Relaxed structures from a DFT study of Ge on Au's site in Au (Fm-3m)

They can include metastable forms and reference structures, such as a clean host or a free molecule. Learned potentials proposed many of the starting structures, and made any amorphous part.

A periodic cell (Au215Ge), relaxed in r2SCAN:
216
Lattice="0 12.3734 12.3734 12.3734 0 12.3734 12.3734 12.3734 0" pbc="T T T"
Ge 0 0 0
Au 2.061 2.061 0
Au 4.129 4.129 0
Au 6.187 6.187 0
Au 8.245 8.245 0
Au 10.312 10.312 0
Au 2.061 0 2.061
Au 0 2.061 2.061
Au 4.126 2.064 2.064
Au 2.064 4.126 2.064
Au 6.188 4.125 2.063
Au 4.125 6.188 2.063
Au 8.248 6.186 2.063
Au 6.186 8.248 2.063
Au 10.31 8.247 2.064
Au 8.247 10.31 2.064
Au 12.373 10.312 2.061
Au 10.312 12.373 2.061
Au 4.129 0 4.129
Au 2.064 2.064 4.126
Au 6.188 2.063 4.125
Au 0 4.129 4.129
Au 4.125 4.125 4.125
Au 8.249 4.124 4.124
Au 2.063 6.188 4.125
Au 6.187 6.187 4.125
Au 10.31 6.186 4.125
Au 4.124 8.249 4.124
Au 8.248 8.248 4.125
Au 12.373 8.245 4.129
Au 6.186 10.31 4.125
Au 10.31 10.31 4.126
Au 14.437 10.31 4.126
Au 8.245 12.373 4.129
Au 12.373 12.373 4.129
Au 10.31 14.437 4.126
Au 6.187 0 6.187
Au 4.125 2.063 6.188
Au 8.248 2.063 6.186
Au 2.063 4.125 6.188
Au 6.187 4.125 6.187
Au 10.31 4.125 6.186
Au 0 6.187 6.187
Au 4.125 6.187 6.187
Au 8.248 6.187 6.187
Au 12.373 6.187 6.187
Au 2.063 8.248 6.186
Au 6.187 8.248 6.187
Au 10.31 8.248 6.188
Au 14.437 8.248 6.188
Au 4.125 10.31 6.186
Au 8.248 10.31 6.188
Au 12.373 10.31 6.188
Au 16.499 10.31 6.188
Au 6.187 12.373 6.187
Au 10.31 12.373 6.188
Au 14.437 12.373 6.188
Au 8.248 14.437 6.188
Au 12.373 14.437 6.188
Au 10.31 16.499 6.188
Au 8.245 0 8.245
Au 6.186 2.063 8.248
Au 10.31 2.064 8.247
Au 4.124 4.124 8.249
Au 8.248 4.125 8.248
Au 12.373 4.129 8.245
Au 2.063 6.186 8.248
Au 6.187 6.187 8.248
Au 10.31 6.188 8.248
Au 14.437 6.188 8.248
Au 0 8.245 8.245
Au 4.125 8.248 8.248
Au 8.249 8.249 8.249
Au 12.373 8.249 8.249
Au 16.498 8.249 8.249
Au 2.064 10.31 8.247
Au 6.188 10.31 8.248
Au 10.311 10.311 8.25
Au 14.435 10.311 8.25
Au 18.559 10.31 8.248
Au 4.129 12.373 8.245
Au 8.249 12.373 8.249
Au 12.373 12.373 8.249
Au 16.498 12.373 8.249
Au 6.188 14.437 8.248
Au 10.311 14.435 8.25
Au 14.435 14.435 8.25
Au 8.249 16.498 8.249
Au 12.373 16.498 8.249
Au 10.31 18.559 8.248
Au 10.312 0 10.312
Au 8.247 2.064 10.31
Au 12.373 2.061 10.312
Au 6.186 4.125 10.31
Au 10.31 4.126 10.31
Au 14.437 4.126 10.31
Au 4.125 6.186 10.31
Au 8.248 6.188 10.31
Au 12.373 6.188 10.31
Au 16.499 6.188 10.31
Au 2.064 8.247 10.31
Au 6.188 8.248 10.31
Au 10.311 8.25 10.311
Au 14.435 8.25 10.311
Au 18.559 8.248 10.31
Au 0 10.312 10.312
Au 4.126 10.31 10.31
Au 8.25 10.311 10.311
Au 12.373 10.312 10.312
Au 16.497 10.311 10.311
Au 20.621 10.31 10.31
Au 2.061 12.373 10.312
Au 6.188 12.373 10.31
Au 10.312 12.373 10.312
Au 14.435 12.373 10.312
Au 18.559 12.373 10.31
Au 4.126 14.437 10.31
Au 8.25 14.435 10.311
Au 12.373 14.435 10.312
Au 16.497 14.435 10.311
Au 6.188 16.499 10.31
Au 10.311 16.497 10.311
Au 14.435 16.497 10.311
Au 8.248 18.559 10.31
Au 12.373 18.559 10.31
Au 10.31 20.621 10.31
Au 10.312 2.061 12.373
Au 8.245 4.129 12.373
Au 12.373 4.129 12.373
Au 6.187 6.187 12.373
Au 10.31 6.188 12.373
Au 14.437 6.188 12.373
Au 4.129 8.245 12.373
Au 8.249 8.249 12.373
Au 12.373 8.249 12.373
Au 16.498 8.249 12.373
Au 2.061 10.312 12.373
Au 6.188 10.31 12.373
Au 10.312 10.312 12.373
Au 14.435 10.312 12.373
Au 18.559 10.31 12.373
Au 4.129 12.373 12.373
Au 8.249 12.373 12.373
Au 12.373 12.373 12.373
Au 16.498 12.373 12.373
Au 20.618 12.373 12.373
Au 6.188 14.437 12.373
Au 10.312 14.435 12.373
Au 14.435 14.435 12.373
Au 18.559 14.437 12.373
Au 8.249 16.498 12.373
Au 12.373 16.498 12.373
Au 16.498 16.498 12.373
Au 10.31 18.559 12.373
Au 14.437 18.559 12.373
Au 12.373 20.618 12.373
Au 10.31 4.126 14.437
Au 8.248 6.188 14.437
Au 12.373 6.188 14.437
Au 6.188 8.248 14.437
Au 10.311 8.25 14.435
Au 14.435 8.25 14.435
Au 4.126 10.31 14.437
Au 8.25 10.311 14.435
Au 12.373 10.312 14.435
Au 16.497 10.311 14.435
Au 6.188 12.373 14.437
Au 10.312 12.373 14.435
Au 14.435 12.373 14.435
Au 18.559 12.373 14.437
Au 8.25 14.435 14.435
Au 12.373 14.435 14.435
Au 16.497 14.435 14.435
Au 20.621 14.437 14.437
Au 10.311 16.497 14.435
Au 14.435 16.497 14.435
Au 18.559 16.499 14.437
Au 12.373 18.559 14.437
Au 16.499 18.559 14.437
Au 14.437 20.621 14.437
Au 10.31 6.188 16.499
Au 8.249 8.249 16.498
Au 12.373 8.249 16.498
Au 6.188 10.31 16.499
Au 10.311 10.311 16.497
Au 14.435 10.311 16.497
Au 8.249 12.373 16.498
Au 12.373 12.373 16.498
Au 16.498 12.373 16.498
Au 10.311 14.435 16.497
Au 14.435 14.435 16.497
Au 18.559 14.437 16.499
Au 12.373 16.498 16.498
Au 16.498 16.498 16.498
Au 20.622 16.499 16.499
Au 14.437 18.559 16.499
Au 18.56 18.56 16.498
Au 16.499 20.622 16.499
Au 10.31 8.248 18.559
Au 8.248 10.31 18.559
Au 12.373 10.31 18.559
Au 10.31 12.373 18.559
Au 14.437 12.373 18.559
Au 12.373 14.437 18.559
Au 16.499 14.437 18.559
Au 14.437 16.499 18.559
Au 18.56 16.498 18.56
Au 16.498 18.56 18.56
Au 20.622 18.56 18.56
Au 18.56 20.622 18.56
Au 10.31 10.31 20.621
Au 12.373 12.373 20.618
Au 14.437 14.437 20.621
Au 16.499 16.499 20.622
Au 18.56 18.56 20.622
Au 20.622 20.622 20.622
